Relaxed structures from a DFT study of F on O's site in amorphous In-Ga oxide (In:Ga = 2:1)

They can include metastable forms and reference structures, such as a clean host or a free molecule. Learned potentials proposed many of the starting structures, and made any amorphous part.

A periodic cell (FGa24In48O107, charge +1), relaxed in r2SCAN:
180
Lattice="13.1454 0 0 0 13.1454 0 0 0 13.1454" pbc="T T T"
Ga 4.742 2.747 0.024
Ga 3.759 8.082 0.027
In 7.52 0.865 0.139
Ga 10.697 2.637 0.15
O 11.865 6.01 0.308
O 9.758 8.207 0.539
O 4.606 6.58 0.631
O 11.23 10.777 0.645
O 3.345 11.711 0.592
In 11.988 12.757 0.603
O 8.973 12.687 0.737
O 5.858 12.768 0.809
O 1.468 5.708 0.949
O 2.275 8.72 0.86
O 7.246 9.835 0.927
O 0.576 0.926 1
O 3.698 1.21 1.001
O 9.011 2.211 1.006
O 7.013 5.284 0.969
In 9.167 10.622 1.042
O 6.276 2.382 1.058
O 3.724 3.873 1.138
In 8.035 7.165 1.257
In 13.019 4.479 1.413
In 5.421 10.829 1.425
Ga 12.543 9.838 1.725
O 0.974 10.971 1.807
O 11.429 3.07 1.926
In 10.94 6.934 1.919
In 2.241 13.002 1.918
In 7.807 3.697 2.077
O 12.837 7.994 2.106
O 4.41 9.347 2.439
In 5.274 1.004 2.491
O 9.263 5.567 2.479
In 5.294 5.874 2.549
O 11.398 0.069 2.596
In 9.211 0.625 2.601
Ga 2.897 3.682 2.755
In 2.381 9.592 2.836
In 12.848 1.677 2.886
O 1.096 3.36 2.911
O 6.813 7.336 2.892
O 9.263 11.392 3.017
O 12.179 5.559 3.169
O 9.929 8.09 3.332
O 7.104 0.78 3.447
O 6.286 4.262 3.419
O 11.849 10.223 3.446
O 3.871 12.752 3.456
O 8.956 2.781 3.648
O 3.571 5.187 3.576
O 6.169 11.069 3.648
O 1.279 0.468 3.745
O 3.951 2.396 3.747
In 10.559 4.118 3.703
Ga 0.299 6.899 3.707
O 1.897 7.898 3.912
Ga 10.923 11.795 3.972
In 5.7 8.829 4.102
In 8.54 6.908 4.437
O 11.987 2.632 4.601
Ga 10.892 8.985 4.645
O 1.541 10.642 4.55
In 8.061 10.946 4.636
O 9.624 0.23 4.699
Ga 4.684 11.594 4.671
O 4.817 7.074 4.809
O 1.227 5.695 4.885
O 7.639 8.845 4.947
Ga 0.795 12.245 4.944
In 5.122 3.763 5.018
Ga 2.972 6.505 5.021
O 12.447 7.844 5.086
In 7.963 1.633 5.158
In 3.128 1.169 5.274
In 0.385 3.889 5.341
O 9.883 5.292 5.345
O 4.235 9.931 5.254
O 12.164 12.484 5.311
O 10.15 10.597 5.383
O 7.302 5.967 5.849
In 1.05 9.021 5.779
In 11.122 1.113 5.951
O 9.904 7.987 6.069
O 6.833 3.171 6.173
O 4.412 12.675 6.173
O 1.855 2.739 6.258
O 4.064 5.191 6.251
O 1.74 13.031 6.383
Ga 5.637 6.432 6.493
In 11.354 6.525 6.458
O 2.523 7.721 6.519
O 4.46 2.321 6.596
O 7.385 10.872 6.586
O 9.557 2.476 6.658
In 8.414 4.437 6.749
O 12.318 4.746 6.82
O 7.326 0.672 6.977
O 12.616 9.931 7.022
In 8.199 8.938 7.089
O 5.877 8.197 7.18
In 3.961 9.144 7.198
In 10.886 11.114 7.289
O 12.361 1.913 7.414
O 2.122 10.412 7.489
Ga 3.114 12.037 7.474
In 3.202 3.884 7.62
O 10.284 13.076 7.676
Ga 6.037 2.128 7.753
In 6.317 12.11 7.772
In 1.047 1.322 7.931
Ga 8.914 1.245 8.018
In 11.318 3.54 8.235
O 5.92 5.664 8.244
O 4.558 11.056 8.291
O 9.488 10.111 8.445
O 9.511 4.74 8.529
O 11.268 6.948 8.537
Ga 0.598 10.048 8.492
O 7.628 2.522 8.736
O 8.185 7.548 8.71
O 2.543 0.041 8.853
O 5.428 0.692 8.975
O 2.08 2.736 9.06
O 4.769 3.252 9.053
O 2.32 5.34 9.085
Ga 9.572 6.493 9.179
In 6.094 7.642 9.226
O 0.709 8.377 9.248
O 3.908 8.497 9.241
O 10.131 2.001 9.41
O 7.612 12.178 9.542
O 12.935 11.249 9.573
Ga 5.366 4.79 9.799
In 2.402 7.262 9.832
O 12.506 4.049 9.875
Ga 12.314 7.584 9.905
Ga 1.188 4.178 9.99
Ga 8.952 10.948 9.993
In 3.69 1.61 10.059
O 6.349 9.536 10.084
O 0.101 1.028 10.225
In 11.234 0.541 10.357
In 4.395 10.347 10.364
Ga 6.417 0.166 10.504
In 8.603 3.011 10.514
In 1.341 12.409 10.49
F 7.151 4.588 10.691
O 5.151 6.43 10.654
O 10.437 11.845 10.72
O 11.188 8.718 10.835
O 2.409 10.639 10.935
O 9.929 6.409 10.99
O 0.031 6.441 11.073
O 7.717 1.232 11.297
O 5.199 12.113 11.311
O 8.841 9.828 11.542
In 11.926 10.513 11.485
O 2.513 0.642 11.642
O 1.884 3.662 11.625
In 11.569 5.025 11.573
O 4.996 1.492 11.768
Ga 9.657 8.082 11.793
O 9.92 3.702 11.946
O 4.769 4.207 11.902
O 2.622 7.118 11.917
In 6.844 9.339 12.062
In 0.756 1.905 12.174
O 7.567 7.388 12.311
O 0.161 11.956 12.263
In 6.126 5.805 12.372
O 11.265 1.051 12.455
O 4.779 9.466 12.54
In 2.966 5.125 12.749
Ga 4.213 13.092 12.684
O 12.518 3.406 12.759
O 13.113 9.282 12.84
In 1.747 10.505 12.926
In 0.558 7.31 13.092

A periodic cell (FGa24In48O107, charge +1), relaxed in HSE06:
180
Lattice="13.1454 0 0 0 13.1454 0 0 0 13.1454" pbc="T T T"
Ga 4.721 2.749 0.035
Ga 3.751 8.064 0.005
In 7.486 0.871 0.17
Ga 10.678 2.639 0.172
O 11.85 6 0.303
O 9.745 8.167 0.529
O 4.588 6.572 0.645
O 11.208 10.787 0.65
O 3.326 11.719 0.602
In 12.011 12.752 0.617
O 2.283 8.722 0.843
O 8.922 12.711 0.792
O 5.834 12.765 0.827
O 1.435 5.715 0.91
O 7.255 9.908 0.883
O 0.579 0.932 0.992
O 3.691 1.192 1.024
O 8.982 2.23 1.028
O 6.988 5.249 0.98
O 6.245 2.377 1.077
O 3.645 3.834 1.116
In 9.156 10.666 1.079
In 8.051 7.085 1.248
In 13.009 4.484 1.406
In 5.406 10.812 1.38
Ga 12.531 9.835 1.715
O 0.967 10.956 1.805
O 11.423 3.076 1.933
In 10.94 6.938 1.913
In 2.242 13.011 1.918
In 7.766 3.682 2.106
O 12.82 7.995 2.105
In 5.264 0.994 2.501
O 9.261 5.583 2.465
O 4.395 9.412 2.481
O 11.399 0.081 2.587
In 9.214 0.653 2.608
In 5.29 5.916 2.58
Ga 2.888 3.699 2.764
In 2.361 9.583 2.819
In 12.85 1.688 2.882
O 1.085 3.368 2.894
O 6.82 7.364 2.864
O 9.263 11.397 3.046
O 12.172 5.565 3.155
O 9.941 8.087 3.336
O 7.101 0.839 3.444
O 6.257 4.287 3.43
O 11.842 10.229 3.436
O 3.541 5.234 3.532
O 3.871 12.795 3.516
O 1.263 0.458 3.71
O 8.944 2.825 3.67
In 10.561 4.128 3.69
Ga 0.284 6.903 3.708
O 6.185 11.081 3.672
O 3.949 2.426 3.764
O 1.879 7.903 3.898
Ga 10.931 11.806 3.967
In 5.695 8.845 4.108
In 8.543 6.931 4.427
O 1.54 10.639 4.545
O 12.004 2.644 4.601
Ga 10.899 8.991 4.637
In 8.064 10.92 4.646
O 9.642 0.274 4.679
Ga 4.699 11.598 4.684
O 4.82 7.077 4.783
O 1.218 5.697 4.878
Ga 0.809 12.251 4.925
In 5.149 3.749 5.035
Ga 2.966 6.513 4.993
O 7.629 8.84 4.957
O 12.447 7.851 5.097
In 7.979 1.629 5.165
In 3.175 1.164 5.274
O 9.895 5.312 5.316
O 4.268 9.942 5.288
O 12.179 12.501 5.29
In 0.388 3.899 5.354
O 10.163 10.602 5.38
O 7.308 5.964 5.818
In 1.049 9.031 5.771
In 11.141 1.121 5.946
O 9.907 7.991 6.062
O 6.862 3.166 6.186
O 4.079 5.179 6.226
O 4.438 12.668 6.199
O 1.873 2.754 6.254
O 1.775 13.047 6.348
Ga 5.647 6.433 6.471
In 11.349 6.527 6.455
O 2.525 7.739 6.487
O 4.484 2.321 6.599
O 7.413 10.862 6.601
O 9.577 2.479 6.663
In 8.444 4.447 6.696
O 12.3 4.743 6.809
O 7.331 0.665 6.976
O 12.637 9.962 7.027
In 8.225 8.938 7.092
O 5.853 8.183 7.179
In 3.955 9.142 7.206
In 10.89 11.117 7.275
O 12.377 1.901 7.428
O 2.136 10.422 7.494
Ga 3.132 12.038 7.486
In 3.227 3.89 7.619
O 10.274 13.071 7.613
Ga 6.06 2.109 7.761
In 6.328 12.096 7.769
In 1.086 1.342 7.872
Ga 8.935 1.24 8.006
In 11.319 3.53 8.231
O 5.923 5.662 8.22
O 4.57 11.058 8.311
O 9.514 10.114 8.435
O 9.53 4.76 8.464
O 11.264 6.969 8.522
Ga 0.617 10.046 8.496
O 8.18 7.547 8.69
O 2.518 0.046 8.842
O 7.644 2.471 8.762
O 5.434 0.685 8.987
O 2.095 2.728 9.048
O 4.776 3.251 9.053
O 2.297 5.336 9.056
Ga 9.571 6.493 9.161
In 6.089 7.635 9.21
O 0.717 8.365 9.236
O 3.891 8.492 9.24
O 10.14 1.974 9.421
O 7.603 12.138 9.547
O 12.979 11.23 9.604
Ga 5.414 4.781 9.774
In 2.401 7.246 9.817
O 12.499 4.064 9.86
Ga 12.318 7.581 9.89
Ga 1.183 4.163 9.966
Ga 8.973 10.935 9.986
In 3.703 1.605 10.058
O 6.314 9.495 10.115
O 0.085 1.032 10.318
In 11.23 0.564 10.445
In 4.396 10.342 10.375
Ga 6.42 0.128 10.505
In 8.596 2.943 10.543
In 1.342 12.426 10.505
O 5.188 6.402 10.635
F 7.151 4.529 10.7
O 10.456 11.842 10.706
O 11.224 8.723 10.842
O 9.938 6.418 10.968
O 2.429 10.668 10.962
O 0.007 6.445 11.077
O 7.698 1.191 11.329
O 5.188 12.114 11.322
O 8.839 9.779 11.493
In 11.944 10.519 11.477
O 2.523 0.651 11.635
O 1.863 3.676 11.61
In 11.567 5.012 11.574
O 4.977 1.5 11.783
Ga 9.701 8.083 11.791
O 9.924 3.678 11.932
O 4.75 4.209 11.926
O 2.63 7.103 11.895
In 6.86 9.296 12.067
In 0.785 1.924 12.192
O 0.16 11.946 12.278
In 6.091 5.788 12.392
O 7.523 7.351 12.35
O 11.188 1.023 12.518
O 4.797 9.454 12.577
In 2.945 5.119 12.747
Ga 4.204 13.098 12.691
O 12.505 3.39 12.767
O 13.107 9.284 12.855
In 1.744 10.505 12.932
In 0.534 7.31 13.074

A periodic cell (FGa24In48O107, charge -1), relaxed in r2SCAN:
180
Lattice="13.1454 0 0 0 13.1454 0 0 0 13.1454" pbc="T T T"
Ga 4.798 2.765 0.053
In 7.521 0.826 0.163
Ga 10.734 2.623 0.223
O 11.894 5.999 0.334
O 4.597 6.612 0.546
O 9.753 8.209 0.605
O 3.323 11.727 0.614
O 11.229 10.766 0.666
In 12.049 12.724 0.666
O 1.537 5.674 0.837
O 2.283 8.701 0.817
O 8.918 12.618 0.788
O 5.839 12.751 0.848
O 7.005 5.244 0.893
O 0.613 0.919 1.038
O 3.712 1.239 1.016
O 7.228 9.708 0.98
In 9.156 10.555 1.032
O 9.028 2.162 1.056
O 6.313 2.35 1.096
O 3.839 3.924 1.214
In 7.944 7.154 1.244
In 13.079 4.501 1.426
In 5.408 10.793 1.382
Ga 12.519 9.793 1.735
O 0.945 10.941 1.819
In 10.911 6.9 1.926
O 11.463 3.077 1.961
In 2.269 13.021 1.951
In 7.849 3.697 2.08
O 12.825 7.962 2.137
In 5.258 5.717 2.285
O 9.248 5.516 2.449
In 5.289 1.02 2.519
O 4.363 9.38 2.454
O 11.411 0.051 2.631
In 9.207 0.58 2.622
Ga 2.91 3.76 2.785
In 2.335 9.561 2.829
In 12.855 1.68 2.913
O 1.116 3.375 2.931
O 6.729 7.229 2.906
O 9.284 11.337 3.027
O 12.165 5.54 3.188
O 6.286 4.25 3.382
O 9.91 8.016 3.382
O 7.104 0.751 3.494
O 3.525 5.361 3.452
O 11.831 10.175 3.468
O 3.871 12.81 3.512
O 6.154 11.068 3.631
O 8.961 2.761 3.681
In 10.553 4.109 3.722
O 1.274 0.465 3.762
O 3.948 2.449 3.762
Ga 0.239 6.911 3.755
O 1.84 7.919 3.965
Ga 10.93 11.759 4.004
In 5.662 8.812 4.054
In 8.451 6.881 4.457
O 11.983 2.614 4.632
O 1.519 10.635 4.564
In 8.046 10.927 4.617
O 9.63 0.196 4.713
Ga 10.851 8.943 4.683
Ga 4.694 11.603 4.68
O 1.193 5.696 4.887
O 7.597 8.838 4.905
In 5.191 3.757 5.022
Ga 2.937 6.482 5.006
O 4.699 7.218 4.974
Ga 0.799 12.244 4.966
In 7.986 1.61 5.198
O 12.395 7.821 5.152
In 3.155 1.181 5.284
O 9.799 5.292 5.321
O 4.232 9.953 5.266
O 12.166 12.479 5.332
In 0.379 3.886 5.355
O 10.151 10.569 5.419
In 1.016 9.024 5.812
O 7.184 5.966 5.925
In 11.105 1.096 5.991
O 3.925 5.058 6.045
O 9.831 7.956 6.103
O 6.853 3.157 6.2
O 4.435 12.667 6.198
O 1.826 2.709 6.27
O 1.766 13.029 6.384
In 11.267 6.469 6.519
Ga 5.55 6.584 6.493
O 4.471 2.299 6.599
O 2.467 7.732 6.598
O 7.444 10.905 6.577
O 9.539 2.448 6.71
In 8.388 4.448 6.801
O 12.296 4.714 6.82
O 7.296 0.655 6.975
In 8.171 8.954 7.107
O 12.612 9.971 7.055
O 5.979 8.364 7.208
In 3.96 9.152 7.199
In 10.849 11.103 7.344
O 12.351 1.858 7.473
O 2.126 10.429 7.521
Ga 3.123 12.05 7.502
In 3.183 3.925 7.588
O 10.251 13.073 7.699
Ga 6.037 2.091 7.765
In 6.314 12.103 7.76
In 1.073 1.328 7.925
Ga 8.908 1.233 8.11
O 4.871 6.167 8.166
In 11.331 3.5 8.288
O 9.729 4.887 8.334
O 4.566 11.069 8.312
O 11.274 7.106 8.536
Ga 0.6 10.07 8.522
O 9.461 10.109 8.511
F 7.136 4.893 8.637
O 8.155 7.545 8.73
O 7.589 2.349 8.841
O 2.52 0.043 8.873
O 5.375 0.697 9.01
O 4.799 3.325 8.989
O 2.199 5.335 9.006
O 2.116 2.732 9.061
Ga 9.594 6.542 9.172
In 6.058 7.755 9.246
O 0.706 8.413 9.302
O 3.925 8.577 9.3
Ga 5.436 4.951 9.438
O 10.076 2.079 9.508
O 7.59 12.175 9.531
O 12.927 11.251 9.614
In 2.422 7.254 9.676
O 12.54 4.015 9.909
Ga 1.214 4.159 10.022
Ga 12.305 7.613 9.954
In 3.723 1.698 10.101
O 6.37 9.599 10.146
Ga 8.924 10.966 10.057
O 0.078 1.051 10.329
In 4.403 10.409 10.401
Ga 6.42 0.179 10.51
In 11.177 0.64 10.489
In 1.32 12.442 10.514
In 8.393 3.111 10.675
O 5.67 6.28 10.667
O 10.429 11.882 10.736
O 11.155 8.724 10.895
O 9.989 6.382 10.969
O 2.414 10.69 10.964
O 0.014 6.435 11.084
O 7.784 1.121 11.332
O 5.208 12.13 11.347
In 11.896 10.528 11.513
O 2.015 3.664 11.613
In 11.602 4.988 11.602
O 8.829 9.863 11.632
O 2.546 0.654 11.657
O 5.038 1.485 11.791
O 2.691 7.134 11.78
Ga 9.63 8.036 11.843
O 10.028 3.667 12.024
O 4.893 4.164 11.962
In 6.896 5.15 11.964
In 6.848 9.201 12.091
In 0.854 1.934 12.219
O 7.755 7.315 12.262
O 0.166 11.941 12.293
O 11.242 1.01 12.577
O 4.801 9.508 12.568
In 3.18 5.186 12.706
Ga 4.216 13.108 12.701
O 12.618 3.382 12.81
O 13.099 9.256 12.856
In 1.73 10.499 12.936
In 0.602 7.286 13.051
Ga 3.77 8.076 13.093

A periodic cell (FGa24In48O107, charge -1), relaxed in HSE06:
180
Lattice="13.1454 0 0 0 13.1454 0 0 0 13.1454" pbc="T T T"
Ga 4.779 2.764 0.068
In 7.499 0.829 0.184
Ga 10.718 2.628 0.239
O 11.883 5.995 0.335
O 4.566 6.602 0.566
O 9.736 8.188 0.605
O 3.302 11.739 0.616
O 11.211 10.774 0.673
In 12.06 12.724 0.674
O 1.508 5.684 0.813
O 2.285 8.709 0.809
O 8.88 12.633 0.832
O 6.987 5.205 0.896
O 7.23 9.787 0.948
O 5.819 12.752 0.856
O 0.611 0.921 1.031
O 3.705 1.227 1.033
O 9.007 2.177 1.079
O 6.291 2.339 1.11
In 9.149 10.584 1.068
O 3.794 3.902 1.212
In 7.97 7.07 1.237
In 13.073 4.505 1.423
In 5.394 10.793 1.357
Ga 12.511 9.798 1.732
O 0.941 10.924 1.821
In 10.915 6.912 1.922
In 2.27 13.032 1.948
O 11.458 3.082 1.968
In 7.812 3.681 2.108
O 12.81 7.97 2.142
In 5.252 5.738 2.3
O 9.237 5.544 2.434
In 5.282 1.007 2.523
O 4.348 9.438 2.484
O 11.411 0.061 2.622
In 9.208 0.598 2.626
Ga 2.905 3.764 2.8
In 2.317 9.552 2.819
In 12.857 1.687 2.908
O 1.11 3.377 2.912
O 6.73 7.25 2.869
O 9.281 11.342 3.052
O 12.159 5.549 3.172
O 6.257 4.267 3.392
O 3.508 5.382 3.429
O 9.929 8.022 3.387
O 7.107 0.8 3.486
O 11.826 10.188 3.464
O 3.875 12.827 3.542
O 1.262 0.453 3.73
O 8.949 2.809 3.703
In 10.559 4.116 3.708
O 6.165 11.075 3.653
O 3.947 2.457 3.777
Ga 0.23 6.914 3.758
O 1.827 7.921 3.956
In 5.655 8.817 4.045
Ga 10.933 11.774 4.002
In 8.473 6.904 4.443
O 12.001 2.626 4.631
O 1.519 10.632 4.564
In 8.045 10.895 4.622
O 9.648 0.24 4.695
Ga 10.866 8.953 4.681
Ga 4.699 11.596 4.687
O 1.186 5.693 4.875
O 7.584 8.827 4.905
In 5.195 3.753 5.039
Ga 2.938 6.474 5.004
O 4.717 7.203 4.96
Ga 0.807 12.248 4.95
In 7.992 1.609 5.2
O 12.399 7.827 5.163
In 3.19 1.175 5.288
O 9.825 5.308 5.295
O 4.26 9.949 5.289
O 12.176 12.499 5.314
In 0.383 3.895 5.37
O 10.161 10.576 5.417
In 1.017 9.03 5.804
O 7.225 5.977 5.897
In 11.12 1.108 5.987
O 3.885 5.026 6.018
O 9.836 7.963 6.098
O 6.87 3.159 6.201
O 4.445 12.652 6.213
O 1.834 2.712 6.267
O 1.79 13.04 6.354
In 11.264 6.47 6.525
Ga 5.611 6.629 6.465
O 4.489 2.293 6.597
O 2.473 7.749 6.567
O 7.467 10.895 6.585
O 9.544 2.448 6.705
In 8.424 4.449 6.749
O 12.3 4.719 6.821
O 7.291 0.647 6.967
In 8.19 8.952 7.113
O 12.627 10 7.056
O 5.985 8.382 7.216
In 3.955 9.15 7.205
In 10.848 11.107 7.33
O 12.364 1.856 7.483
O 2.135 10.432 7.528
Ga 3.131 12.047 7.511
In 3.197 3.924 7.589
O 10.245 13.071 7.653
Ga 6.051 2.068 7.765
In 6.326 12.086 7.756
In 1.1 1.341 7.875
Ga 8.928 1.235 8.099
O 4.933 6.144 8.106
In 11.348 3.503 8.296
O 9.765 4.91 8.273
O 4.574 11.069 8.327
O 11.268 7.123 8.53
Ga 0.609 10.068 8.524
O 9.478 10.117 8.501
F 7.198 4.85 8.61
O 8.151 7.542 8.718
O 2.484 0.04 8.861
O 7.593 2.293 8.862
O 5.368 0.689 9.019
O 4.809 3.321 8.977
O 2.214 5.335 9.011
O 2.128 2.724 9.054
Ga 9.592 6.538 9.159
In 6.052 7.751 9.24
O 0.703 8.402 9.291
O 3.91 8.556 9.288
Ga 5.497 4.937 9.369
O 10.088 2.068 9.508
O 7.574 12.136 9.537
O 12.958 11.23 9.643
In 2.404 7.25 9.695
O 12.55 4.034 9.906
Ga 1.226 4.15 10.014
Ga 12.294 7.619 9.952
In 3.729 1.69 10.099
Ga 8.941 10.958 10.053
O 6.327 9.558 10.184
O 0.054 1.048 10.409
In 4.397 10.402 10.409
Ga 6.417 0.151 10.507
In 1.312 12.452 10.528
In 11.163 0.661 10.551
O 5.705 6.239 10.617
In 8.372 3.08 10.693
O 10.44 11.886 10.73
O 11.165 8.73 10.911
O 9.995 6.39 10.953
O 2.426 10.709 10.986
O 13.137 6.45 11.092
O 7.758 1.096 11.357
O 5.191 12.132 11.35
In 11.901 10.53 11.513
O 2.543 0.662 11.647
O 2 3.67 11.614
In 11.602 4.982 11.609
O 8.82 9.828 11.591
O 5.011 1.495 11.802
O 2.696 7.123 11.777
Ga 9.63 8.032 11.845
O 10.04 3.647 12.01
O 4.876 4.17 11.997
In 6.861 5.113 11.968
In 6.856 9.179 12.109
In 0.863 1.947 12.232
O 7.74 7.294 12.283
O 0.16 11.928 12.308
O 11.187 0.995 12.625
O 4.81 9.491 12.596
In 3.163 5.18 12.724
Ga 4.203 13.114 12.701
O 12.612 3.375 12.823
O 13.095 9.258 12.868
In 1.724 10.5 12.942
In 0.578 7.29 13.046
Ga 3.761 8.066 13.089
